Relaxed surfaces of Sc9B16Tl2 (P-6m2)

Miller indices refer to the conventional cell with roughly a = 3.2 Å, c = 36.1 Å. A slab's termination, or an adsorbate's site, needn't be the most stable one. Unless it was free, the lattice is the bulk crystal's, which may come from another functional.

A (10-14) slab (64 B, 36 Sc and 8 Tl atoms), relaxed in r2SCAN with the first 60 atoms held:
108
Lattice="3.164 0 0 0 37.7117 0 0 0 29.0081" pbc="T T F"
B 0 22.186 11.639
B 1.582 6.56 11.666
B 1.582 25.843 11.795
Sc 1.582 0.98 11.88
Sc 1.582 20.325 12.028
B 1.582 33.109 12.093
Tl 0 17.602 12.156
B 0 36.74 12.242
Sc 0 11.812 12.306
B 0 6.294 12.539
Sc 0 31.157 12.455
B 1.582 9.944 12.694
B 0 25.578 12.669
B 1.582 29.212 12.819
Sc 1.582 4.351 12.904
Sc 1.582 23.629 13.032
B 1.582 36.474 13.115
B 0 2.394 13.264
B 0 21.662 13.389
Sc 0 34.526 13.478
B 0 9.686 13.57
B 0 28.947 13.693
B 1.582 32.578 13.841
Sc 1.582 7.711 13.924
Tl 1.582 14.004 13.927
B 1.582 2.128 14.138
Sc 1.582 26.99 14.053
B 0 5.764 14.287
B 1.582 21.39 14.261
B 0 25.046 14.417
Sc 0 0.184 14.502
Sc 0 19.528 14.65
B 0 32.313 14.715
Tl 1.582 16.805 14.778
Sc 1.582 11.016 14.928
B 1.582 35.943 14.863
Sc 1.582 30.361 15.077
B 1.582 5.498 15.161
B 0 9.148 15.315
B 1.582 24.781 15.291
B 0 28.416 15.441
Sc 0 3.554 15.526
Sc 0 22.833 15.654
B 0 35.678 15.737
B 1.582 1.598 15.886
B 1.582 20.865 16.011
Sc 1.582 33.73 16.1
B 1.582 8.889 16.191
B 1.582 28.15 16.315
Sc 0 6.915 16.546
Tl 0 13.208 16.549
B 0 31.782 16.463
Sc 0 26.194 16.675
B 0 1.332 16.76
B 1.582 4.967 16.909
B 0 20.593 16.883
B 1.582 24.25 17.039
Sc 1.582 37.099 17.123
Sc 1.582 18.732 17.272
B 1.582 31.516 17.337
Sc 1.582 5.825 7.729
B 1.582 11.344 7.82
B 0 4.104 8.242
B 0 11.217 8.264
Sc 1.582 9.164 8.691
B 1.582 3.723 8.925
B 0 7.27 9.113
Sc 0 1.725 9.204
Sc 1.582 12.638 9.708
B 1.582 37.642 9.794
B 1.582 7.038 9.933
B 0 10.707 10.078
Sc 0 5.122 10.363
Sc 0 24.337 10.464
B 0 37.285 10.47
B 1.582 3.132 10.658
Sc 1.582 35.292 10.809
B 1.582 10.457 10.946
Tl 0 14.962 10.953
B 1.582 22.562 10.959
Sc 0 8.51 11.287
B 0 33.48 11.404
B 0 2.896 11.516
Sc 0 27.766 11.52
B 0 4.809 17.434
Sc 0 10.187 17.536
B 0 35.13 17.497
Sc 0 29.577 17.65
Tl 0 15.94 17.769
B 0 23.993 17.902
B 1.582 27.671 18.078
B 1.582 34.777 18.176
Sc 1.582 21.938 18.287
B 0 19.992 18.611
Sc 0 33.005 18.772
B 0 27.452 18.937
B 1.582 31.034 19.047
B 1.582 19.651 19.344
Sc 1.582 25.487 19.267
Tl 1.582 12.497 19.579
B 0 23.458 19.713
B 0 30.703 19.726
Sc 0 18.194 20.18
B 1.582 23.341 20.172
Sc 1.582 29.058 20.367
Tl 1.582 15.352 20.727
B 0 26.977 20.77
B 1.582 26.836 21.2

A (10-12) slab (64 B, 36 Sc and 8 Tl atoms), relaxed in r2SCAN with the first 45 atoms held:
108
Lattice="3.164 0 0 0 36.4976 0 0 0 26.8589" pbc="T T F"
Sc 1.582 6.553 11.217
B 0 1.19 11.326
Tl 1.582 19.147 11.282
Sc 0 25.238 11.283
Sc 1.582 10.025 11.744
B 1.582 34.073 11.701
Sc 0 28.711 11.81
B 0 4.668 11.854
B 1.582 23.342 11.919
B 1.582 1.053 12.229
Sc 1.582 13.44 12.263
Sc 0 32.194 12.339
B 0 8.15 12.383
B 1.582 26.839 12.45
B 1.582 4.531 12.757
B 0 23.198 12.821
B 0 11.647 12.914
Sc 0 35.675 12.868
B 1.582 30.321 12.979
B 1.582 8.012 13.286
Sc 0 2.658 13.397
B 0 26.703 13.353
Sc 1.582 21.412 13.473
B 1.582 33.799 13.507
Tl 0 15.842 13.551
B 1.582 11.516 13.818
Sc 0 6.141 13.926
B 0 30.184 13.882
B 1.582 0.779 14.035
Tl 0 18.736 13.991
Sc 1.582 24.827 13.992
B 0 33.662 14.41
Sc 0 9.614 14.453
Sc 1.582 28.299 14.519
B 1.582 4.256 14.563
B 0 22.931 14.628
B 0 0.642 14.938
Sc 0 13.028 14.972
Sc 1.582 31.782 15.048
B 1.582 7.738 15.092
B 0 26.428 15.159
B 0 4.119 15.466
B 1.582 22.787 15.53
B 1.582 11.235 15.623
Sc 1.582 35.263 15.577
Sc 0 36.437 7.532
B 0 12.345 7.892
Sc 0 3.457 8.084
B 1.582 34.798 8.28
B 1.582 12.283 8.352
Sc 0 6.927 8.614
Sc 1.582 25.628 8.626
B 1.582 1.615 8.683
B 0 34.519 9.013
Sc 0 10.321 9.073
B 1.582 5.061 9.194
Sc 1.582 29.125 9.197
B 0 23.958 9.353
B 0 1.473 9.53
Sc 0 13.89 9.583
Sc 1.582 32.619 9.61
B 1.582 8.492 9.731
B 0 27.275 9.793
B 0 4.935 10.061
B 1.582 23.688 10.09
B 1.582 12.033 10.224
Sc 1.582 36.108 10.227
B 0 30.708 10.312
Tl 1.582 16.37 10.434
B 0 8.381 10.6
B 1.582 27.123 10.643
Sc 1.582 3.073 10.695
Sc 0 21.901 10.664
B 0 34.171 10.816
B 0 11.899 11.116
B 1.582 30.597 11.174
B 0 29.95 15.705
Sc 1.582 2.268 16.035
B 0 7.663 15.986
B 1.582 26.279 16.049
Sc 0 20.838 16.089
B 0 33.393 16.179
B 0 11.184 16.494
Sc 1.582 5.774 16.596
Tl 1.582 15.327 16.557
B 1.582 29.841 16.588
Sc 0 24.254 16.741
B 0 0.382 16.816
B 1.582 33.175 16.908
Sc 1.582 9.323 17.11
Tl 1.582 18.224 17.051
Sc 0 27.951 17.191
B 1.582 0.335 17.312
B 0 3.859 17.328
B 1.582 22.334 17.277
Sc 1.582 12.556 17.719
B 1.582 3.773 17.809
Sc 0 31.64 17.782
B 0 7.429 17.873
B 1.582 25.995 17.914
B 0 22.07 18.025
B 1.582 7.342 18.337
B 0 25.946 18.381
B 1.582 29.633 18.468
B 0 29.557 18.916
Sc 1.582 20.73 19.042
Tl 0 14.929 19.569
Tl 0 17.966 20.073

A (10-14) slab (64 B, 36 Sc and 8 Tl atoms), relaxed in r2SCAN with the first 40 atoms held:
108
Lattice="3.164 0 0 0 37.7117 0 0 0 25.363" pbc="T T F"
B 1.582 22.458 10.767
B 1.582 10.482 10.948
Sc 1.582 35.323 10.856
B 1.582 29.743 11.071
B 0 33.374 11.219
Sc 0 8.508 11.303
Tl 0 14.801 11.305
Sc 0 27.786 11.431
B 0 2.925 11.516
B 0 22.186 11.639
B 1.582 6.56 11.666
B 1.582 25.843 11.795
Sc 1.582 0.98 11.88
Sc 1.582 20.325 12.028
B 1.582 33.109 12.093
Tl 0 17.602 12.156
B 0 36.74 12.242
Sc 0 11.812 12.306
B 0 6.294 12.539
Sc 0 31.157 12.455
B 1.582 9.944 12.694
B 0 25.578 12.669
B 1.582 29.212 12.819
Sc 1.582 4.351 12.904
Sc 1.582 23.629 13.032
B 1.582 36.474 13.115
B 0 2.394 13.264
B 0 21.662 13.389
Sc 0 34.526 13.478
B 0 9.686 13.57
B 0 28.947 13.693
B 1.582 32.578 13.841
Sc 1.582 7.711 13.924
Tl 1.582 14.004 13.927
B 1.582 2.128 14.138
Sc 1.582 26.99 14.053
B 0 5.764 14.287
B 1.582 21.39 14.261
B 0 25.046 14.417
Sc 0 0.184 14.502
Sc 1.582 5.87 7.725
B 1.582 11.354 7.819
Sc 1.582 25.182 7.852
B 1.582 30.591 7.935
B 1.582 0.155 8.07
Sc 0 36.096 8.114
B 0 4.17 8.244
B 0 11.226 8.266
Tl 1.582 15.695 8.446
B 0 23.482 8.361
B 0 30.461 8.37
Sc 1.582 9.181 8.699
Sc 1.582 28.429 8.836
B 1.582 34.305 8.776
B 1.582 3.777 8.918
B 1.582 23.099 9.044
Sc 0 1.787 9.127
B 0 7.293 9.121
Tl 1.582 18.61 9.192
Sc 0 21.261 9.3
B 0 26.591 9.255
B 0 33.974 9.444
Sc 1.582 12.687 9.686
B 1.582 37.525 9.684
Sc 1.582 32.042 9.813
B 1.582 7.058 9.939
B 0 10.72 10.073
B 1.582 26.346 10.075
B 0 29.968 10.198
Sc 0 5.148 10.369
Sc 0 24.448 10.494
B 0 37.283 10.529
B 1.582 3.145 10.648
Sc 0 19.399 14.545
B 0 32.359 14.709
B 1.582 35.932 14.828
Sc 1.582 11.096 14.982
Sc 1.582 30.365 14.989
B 1.582 5.538 15.157
Tl 1.582 16.689 15.153
B 0 9.196 15.285
B 1.582 24.813 15.287
B 0 28.452 15.413
Sc 0 3.469 15.549
Sc 0 22.703 15.69
B 0 35.691 15.674
B 1.582 1.533 15.913
B 1.582 20.718 15.934
B 1.582 8.968 16.135
B 1.582 28.219 16.233
Sc 1.582 33.721 16.232
B 0 31.73 16.436
Sc 0 7.056 16.495
B 0 1.202 16.581
B 0 20.355 16.638
Sc 0 26.362 16.652
B 1.582 5.049 16.988
Tl 0 13.254 17.078
B 1.582 24.315 17.108
B 1.582 31.339 17.114
Sc 1.582 37.123 17.244
B 0 35.353 17.289
B 0 4.921 17.429
Sc 0 10.182 17.466
Sc 1.582 18.894 17.475
B 0 24.195 17.539
Sc 0 29.647 17.634
Tl 0 16.108 18.088

A (10-10) slab (64 B, 36 Sc and 8 Tl atoms), relaxed in r2SCAN with the first 54 atoms held:
108
Lattice="3.164 0 0 0 36.0838 0 0 0 26.7737" pbc="T T F"
B 1.582 1.759 11.103
B 1.582 5.276 11.103
B 1.582 8.797 11.103
B 1.582 12.342 11.103
B 1.582 23.742 11.103
B 1.582 27.286 11.103
B 1.582 30.808 11.103
B 1.582 34.325 11.103
Sc 0 0 12.017
Sc 0 3.521 12.017
Sc 0 7.044 12.017
Sc 0 10.556 12.017
Sc 0 14.01 12.017
Sc 0 22.074 12.017
Sc 0 25.528 12.017
Sc 0 29.04 12.017
Sc 0 32.563 12.017
B 1.582 1.759 12.93
B 1.582 5.276 12.93
B 1.582 8.798 12.93
B 1.582 12.335 12.93
Tl 1.582 16.578 12.93
Tl 1.582 19.506 12.93
B 1.582 23.749 12.93
B 1.582 27.286 12.93
B 1.582 30.808 12.93
B 1.582 34.325 12.93
B 0 1.759 13.844
B 0 5.276 13.844
B 0 8.797 13.844
B 0 12.342 13.844
B 0 23.742 13.844
B 0 27.286 13.844
B 0 30.808 13.844
B 0 34.325 13.844
Sc 1.582 0 14.757
Sc 1.582 3.521 14.757
Sc 1.582 7.044 14.757
Sc 1.582 10.556 14.757
Sc 1.582 14.01 14.757
Sc 1.582 22.074 14.757
Sc 1.582 25.528 14.757
Sc 1.582 29.04 14.757
Sc 1.582 32.563 14.757
B 0 1.759 15.67
B 0 5.276 15.67
B 0 8.798 15.67
B 0 12.335 15.67
Tl 0 16.578 15.67
Tl 0 19.506 15.67
B 0 23.749 15.67
B 0 27.286 15.67
B 0 30.808 15.67
B 0 34.325 15.67
B 1.582 12.277 7.841
B 1.582 23.807 7.841
B 0 12.284 8.31
B 0 23.8 8.31
Sc 1.582 10.459 9.316
Sc 1.582 14.048 9.286
Sc 1.582 22.036 9.286
Sc 1.582 25.624 9.316
Sc 1.582 0 9.379
Sc 1.582 3.519 9.378
Sc 1.582 7.032 9.378
Sc 1.582 29.052 9.378
Sc 1.582 32.565 9.378
Tl 0 16.601 9.822
Tl 0 19.482 9.822
B 0 1.758 10.229
B 0 5.269 10.231
B 0 8.75 10.242
B 0 12.315 10.203
B 0 23.769 10.203
B 0 27.333 10.242
B 0 30.814 10.231
B 0 34.326 10.229
B 1.582 12.419 16.538
B 1.582 23.665 16.538
B 1.582 1.762 16.562
B 1.582 5.299 16.563
B 1.582 8.864 16.565
B 1.582 27.22 16.565
B 1.582 30.784 16.563
B 1.582 34.321 16.562
Sc 0 0 17.428
Sc 0 3.529 17.426
Sc 0 10.684 17.431
Sc 0 25.4 17.431
Sc 0 32.555 17.426
Sc 0 7.09 17.451
Sc 0 14.004 17.5
Sc 0 22.08 17.5
Sc 0 28.994 17.451
B 1.582 1.763 18.457
B 1.582 5.304 18.456
B 1.582 8.917 18.464
B 1.582 27.167 18.464
B 1.582 30.78 18.456
B 1.582 34.321 18.457
Tl 1.582 16.53 18.793
Tl 1.582 19.554 18.793
B 0 5.295 18.944
B 0 8.902 18.936
B 0 27.181 18.936
B 0 30.789 18.944
B 0 1.767 18.95
B 0 34.317 18.95
